Relaxed structures: Fm-3m PbSe(111) on R-3m Bi2Te2S(0001)

2 cells of PbSe(111) on 2 of Bi2Te2S(0001), with [1-10] along [1-210]; the film is strained by −2.0% and −2.0% in the plane and +2.5% along its normal. The learned potential PET-MAD placed the film on the substrate, for up to three pairs of terminations. DFT then relaxed up to 6 Å on each side of the interface, with the rest of the substrate held and the rest of the film rigid, and the same atoms of each slab alone.

The interface (12 Bi, 14 Pb, 6 S, 14 Se and 12 Te atoms), relaxed in r2SCAN+rVV10:
58
Lattice="4.2592 0 0 0 7.3771 0 0 0 69.12" pbc="T T F"
Te 0.006 0.003 7.224
Te 2.135 3.692 7.224
Bi 2.135 1.235 8.996
Bi 0.005 4.924 8.996
S 0.005 2.462 10.739
S 2.134 6.15 10.739
Bi 0 0 12.463
Bi 2.13 3.689 12.463
Te 2.13 1.23 14.24
Te 0 4.918 14.24
Te 0 2.459 17.419
Te 2.13 6.148 17.419
Bi 0 0 19.196
Bi 2.13 3.689 19.196
S 2.13 1.23 20.926
S 0 4.918 20.926
Bi 0 2.459 22.657
Bi 2.13 6.148 22.657
Te 0 0 24.434
Te 2.13 3.689 24.434
Te 2.13 1.23 27.613
Te 0 4.918 27.613
Bi 0 2.459 29.39
Bi 2.13 6.148 29.39
S 2.129 3.687 31.116
S 0 7.366 31.124
Bi 4.258 4.933 32.844
Bi 2.129 1.2 32.85
Te 4.259 2.466 34.611
Te 2.128 6.12 34.648
Pb 2.131 1.295 37.265
Se 2.131 3.697 38.633
Se 0.002 7.302 38.582
Pb 0.002 2.505 40.339
Pb 2.132 6.125 40.532
Se 0.002 4.895 42.233
Se 2.131 1.185 42.274
Pb 2.131 3.661 44.057
Pb 0.002 7.35 44.057
Se 0.002 2.432 45.876
Se 2.131 6.12 45.876
Pb 2.131 1.202 47.695
Pb 0.002 4.891 47.695
Se 2.131 3.661 49.514
Se 0.002 7.35 49.514
Pb 0.002 2.432 51.334
Pb 2.131 6.12 51.334
Se 2.131 1.202 53.153
Se 0.002 4.891 53.153
Pb 2.131 3.661 54.972
Pb 0.002 7.35 54.972
Se 0.004 2.475 56.745
Se 2.134 6.079 56.834
Pb 0.007 4.874 58.537
Pb 2.135 1.151 58.715
Se 0.007 0.01 60.413
Se 2.136 3.604 60.557
Pb 0.007 2.303 61.939

The strained slab of Fm-3m PbSe(111) alone (14 Pb and 14 Se atoms), relaxed in r2SCAN+rVV10:
28
Lattice="4.2592 0 0 0 7.3771 0 0 0 38.4" pbc="T T F"
Pb 2.134 1.328 6.862
Se 0.005 7.358 8.188
Se 2.133 3.657 8.336
Pb 0.004 2.482 10.023
Pb 2.133 6.126 10.207
Se 0.003 4.899 11.89
Se 2.133 1.176 11.971
Pb 2.133 3.654 13.746
Pb 0.003 7.342 13.746
Se 0.003 2.424 15.566
Se 2.133 6.113 15.566
Pb 2.133 1.194 17.385
Pb 0.003 4.883 17.385
Se 2.133 3.654 19.204
Se 0.003 7.342 19.204
Pb 0.003 2.424 21.023
Pb 2.133 6.113 21.023
Se 2.133 1.194 22.842
Se 0.003 4.883 22.842
Pb 2.133 3.654 24.661
Pb 0.003 7.342 24.661
Se 0.005 2.468 26.435
Se 2.136 6.071 26.523
Pb 0.009 4.866 28.226
Pb 2.136 1.143 28.405
Se 0.009 0.002 30.102
Se 2.138 3.596 30.246
Pb 0.009 2.295 31.628
